Relaxed structures: P-3m1 Mg3Sb2(0001) on F-43m SiC(110)

4 cells of Mg3Sb2(0001) on 5 of SiC(110), with [11-20] along [001]; the film is strained by −2.6% and −4.6% in the plane and +2.2% along its normal. The learned potential PET-MAD placed the film on the substrate, for up to three pairs of terminations. DFT then relaxed up to 6 Å on each side of the interface, with the rest of the substrate held and the rest of the film rigid, and the same atoms of each slab alone.

The interface (60 C, 48 Mg, 32 Sb and 60 Si atoms), relaxed in r2SCAN+rVV10:
200
Lattice="0 4.3503 0 -15.3808 0 0 0 0 60.48" pbc="T T F"
C -12.307 1.129 7.095
C -9.231 1.129 7.095
C -6.155 1.129 7.095
C -3.079 1.129 7.095
C -0.002 1.129 7.095
Si -13.846 1.952 7.333
Si -10.77 1.952 7.333
Si -7.694 1.952 7.333
Si -4.618 1.952 7.333
Si -1.542 1.952 7.333
Si -12.306 0.003 8.564
Si -9.23 0.003 8.564
Si -6.154 0.003 8.564
Si -3.077 0.003 8.564
Si -0.001 0.003 8.564
C -13.845 3.291 8.602
C -10.768 3.291 8.602
C -7.692 3.291 8.602
C -4.616 3.291 8.602
C -1.54 3.291 8.602
C -12.306 1.085 10.146
C -9.23 1.085 10.146
C -6.154 1.085 10.146
C -3.078 1.085 10.146
C -0.002 1.085 10.146
Si -13.844 2.173 10.173
Si -10.768 2.173 10.173
Si -7.692 2.173 10.173
Si -4.616 2.173 10.173
Si -1.539 2.173 10.173
Si -12.306 0.003 11.687
Si -9.229 0.003 11.687
Si -6.153 0.003 11.687
Si -3.077 0.003 11.687
Si -0.001 0.003 11.687
C -13.844 3.267 11.691
C -10.768 3.267 11.691
C -7.692 3.267 11.691
C -4.616 3.267 11.691
C -1.54 3.267 11.691
C -12.305 1.088 13.226
C -9.229 1.088 13.226
C -6.152 1.088 13.226
C -3.076 1.088 13.226
C 0 1.088 13.226
Si -13.843 2.175 13.226
Si -10.767 2.175 13.226
Si -7.69 2.175 13.226
Si -4.614 2.175 13.226
Si -1.538 2.175 13.226
Si -12.305 0 14.764
Si -9.229 0 14.764
Si -6.152 0 14.764
Si -3.076 0 14.764
Si 0 0 14.764
C -13.843 3.263 14.764
C -10.767 3.263 14.764
C -7.69 3.263 14.764
C -4.614 3.263 14.764
C -1.538 3.263 14.764
C -12.305 1.088 16.302
C -9.229 1.088 16.302
C -6.152 1.088 16.302
C -3.076 1.088 16.302
C 0 1.088 16.302
Si -13.843 2.175 16.302
Si -10.767 2.175 16.302
Si -7.69 2.175 16.302
Si -4.614 2.175 16.302
Si -1.538 2.175 16.302
Si -12.305 0 17.84
Si -9.229 0 17.84
Si -6.152 0 17.84
Si -3.076 0 17.84
Si 0 0 17.84
C -13.843 3.263 17.84
C -10.767 3.263 17.84
C -7.69 3.263 17.84
C -4.614 3.263 17.84
C -1.538 3.263 17.84
Si -13.848 2.168 19.347
C -12.3 1.096 19.353
C -9.22 1.088 19.391
C -6.151 1.084 19.409
C -3.08 1.084 19.401
C -0.007 1.089 19.369
Si -10.756 2.174 19.37
Si -7.684 2.182 19.398
Si -4.616 2.18 19.401
Si -1.545 2.175 19.383
C -13.846 3.264 20.844
C -1.538 3.249 20.924
C -10.758 3.262 20.894
Si -12.3 4.332 20.853
Si -9.227 4.349 20.935
Si -0.005 4.336 20.89
Si -6.151 0 20.972
C -7.691 3.258 20.952
C -4.612 3.255 20.957
Si -3.071 4.342 20.953
C -15.359 1.083 22.432
C -12.303 1.121 22.353
Si -13.84 2.162 22.357
C -9.258 1.1 22.511
C -3.049 1.097 22.531
Si -10.783 2.195 22.451
Si -7.714 2.179 22.526
Si -4.599 2.176 22.531
Si -1.504 2.172 22.491
C -6.157 1.107 22.556
Si -12.355 4.266 23.73
C -13.789 3.202 23.827
Si -15.281 4.226 23.862
C -10.862 3.274 23.965
C -7.751 3.295 24.013
C -4.579 3.296 24.013
C -1.451 3.264 23.997
Si -9.32 4.234 23.954
Si -3.002 4.233 23.981
Si -6.17 4.253 24.035
Mg -12.324 2.343 25.431
Mg -0.697 2.542 25.9
Mg -7.861 2.523 25.986
Mg -4.403 2.496 25.96
Sb -14.183 0.401 26.333
Sb -10.088 0.929 26.728
Sb -6.062 0.341 26.75
Sb -2.504 0.619 26.92
Mg -10.807 3.091 28.532
Mg -7.989 0.765 28.621
Mg -14.894 0.835 28.944
Mg -3.267 2.908 28.859
Sb -12.262 0.794 30.291
Sb -4.589 0.78 30.403
Sb -8.426 2.953 30.404
Sb -0.739 2.975 30.356
Mg -9.738 0.788 31.451
Mg -2.047 0.788 31.451
Mg -13.583 2.963 31.451
Mg -5.892 2.963 31.451
Mg -12.272 0.785 33.326
Mg -4.582 0.785 33.326
Mg -8.427 2.961 33.326
Mg -0.736 2.961 33.326
Sb -9.731 0.787 34.4
Sb -2.04 0.787 34.4
Sb -13.576 2.962 34.4
Sb -5.885 2.962 34.4
Mg -14.848 0.787 36.072
Mg -7.158 0.787 36.072
Mg -11.003 2.962 36.072
Mg -3.313 2.962 36.072
Sb -12.279 0.787 37.74
Sb -4.588 0.787 37.74
Sb -8.434 2.962 37.74
Sb -0.743 2.962 37.74
Mg -9.738 0.788 38.815
Mg -2.047 0.788 38.815
Mg -13.583 2.963 38.815
Mg -5.892 2.963 38.815
Mg -12.272 0.785 40.69
Mg -4.582 0.785 40.69
Mg -8.427 2.961 40.69
Mg -0.736 2.961 40.69
Sb -9.731 0.787 41.763
Sb -2.04 0.787 41.763
Sb -13.576 2.962 41.763
Sb -5.885 2.962 41.763
Mg -14.848 0.787 43.435
Mg -7.158 0.787 43.435
Mg -11.003 2.962 43.435
Mg -3.313 2.962 43.435
Sb -12.279 0.787 45.103
Sb -4.588 0.787 45.103
Sb -8.434 2.962 45.103
Sb -0.743 2.962 45.103
Mg -9.738 0.788 46.178
Mg -2.047 0.788 46.178
Mg -13.583 2.963 46.178
Mg -5.892 2.963 46.178
Mg -12.272 0.785 48.053
Mg -4.582 0.785 48.053
Mg -8.427 2.961 48.053
Mg -0.736 2.961 48.053
Sb -9.73 0.786 49.129
Sb -2.039 0.786 49.129
Sb -13.575 2.961 49.129
Sb -5.884 2.961 49.129
Mg -14.839 0.786 50.757
Mg -7.149 0.786 50.757
Mg -10.994 2.961 50.757
Mg -3.304 2.961 50.757
Sb -12.257 0.789 52.485
Sb -4.566 0.789 52.485
Sb -8.411 2.965 52.485
Sb -0.721 2.965 52.485
Mg -9.718 0.79 53.38
Mg -2.027 0.79 53.38
Mg -13.563 2.966 53.38
Mg -5.872 2.966 53.38

The strained slab of P-3m1 Mg3Sb2(0001) alone (48 Mg and 32 Sb atoms), relaxed in r2SCAN+rVV10:
80
Lattice="0 4.3503 0 -15.3808 0 0 0 0 40.32" pbc="T T F"
Mg -12.132 0.653 6.539
Mg -4.442 0.653 6.539
Mg -8.287 2.829 6.539
Mg -0.597 2.829 6.539
Sb -9.593 0.653 7.401
Sb -1.903 0.653 7.401
Sb -13.438 2.829 7.401
Sb -5.748 2.829 7.401
Mg -14.683 0.652 9.129
Mg -6.993 0.652 9.129
Mg -10.838 2.827 9.129
Mg -3.148 2.827 9.129
Sb -12.109 0.652 10.786
Sb -4.418 0.652 10.786
Sb -8.263 2.827 10.786
Sb -0.573 2.827 10.786
Mg -9.568 0.652 11.86
Mg -1.878 0.652 11.86
Mg -13.413 2.827 11.86
Mg -5.723 2.827 11.86
Mg -12.102 0.65 13.735
Mg -4.412 0.65 13.735
Mg -8.257 2.825 13.735
Mg -0.567 2.825 13.735
Sb -9.561 0.652 14.808
Sb -1.871 0.652 14.808
Sb -13.406 2.827 14.808
Sb -5.716 2.827 14.808
Mg -14.679 0.651 16.48
Mg -6.989 0.651 16.48
Mg -10.834 2.826 16.48
Mg -3.143 2.826 16.48
Sb -12.109 0.652 18.148
Sb -4.419 0.652 18.148
Sb -8.264 2.827 18.148
Sb -0.574 2.827 18.148
Mg -9.568 0.652 19.223
Mg -1.878 0.652 19.223
Mg -13.413 2.827 19.223
Mg -5.723 2.827 19.223
Mg -12.102 0.65 21.098
Mg -4.412 0.65 21.098
Mg -8.257 2.825 21.098
Mg -0.567 2.825 21.098
Sb -9.561 0.652 22.171
Sb -1.871 0.652 22.171
Sb -13.406 2.827 22.171
Sb -5.716 2.827 22.171
Mg -14.679 0.651 23.843
Mg -6.989 0.651 23.843
Mg -10.834 2.826 23.843
Mg -3.143 2.826 23.843
Sb -12.109 0.652 25.512
Sb -4.419 0.652 25.512
Sb -8.264 2.827 25.512
Sb -0.574 2.827 25.512
Mg -9.568 0.652 26.586
Mg -1.878 0.652 26.586
Mg -13.413 2.827 26.586
Mg -5.723 2.827 26.586
Mg -12.102 0.65 28.461
Mg -4.412 0.65 28.461
Mg -8.257 2.825 28.461
Mg -0.567 2.825 28.461
Sb -9.56 0.651 29.537
Sb -1.87 0.651 29.537
Sb -13.405 2.826 29.537
Sb -5.715 2.826 29.537
Mg -14.67 0.65 31.166
Mg -6.979 0.65 31.166
Mg -10.825 2.825 31.166
Mg -3.134 2.825 31.166
Sb -12.087 0.654 32.893
Sb -4.397 0.654 32.893
Sb -8.242 2.829 32.893
Sb -0.551 2.829 32.893
Mg -9.548 0.655 33.788
Mg -1.858 0.655 33.788
Mg -13.393 2.83 33.788
Mg -5.703 2.83 33.788
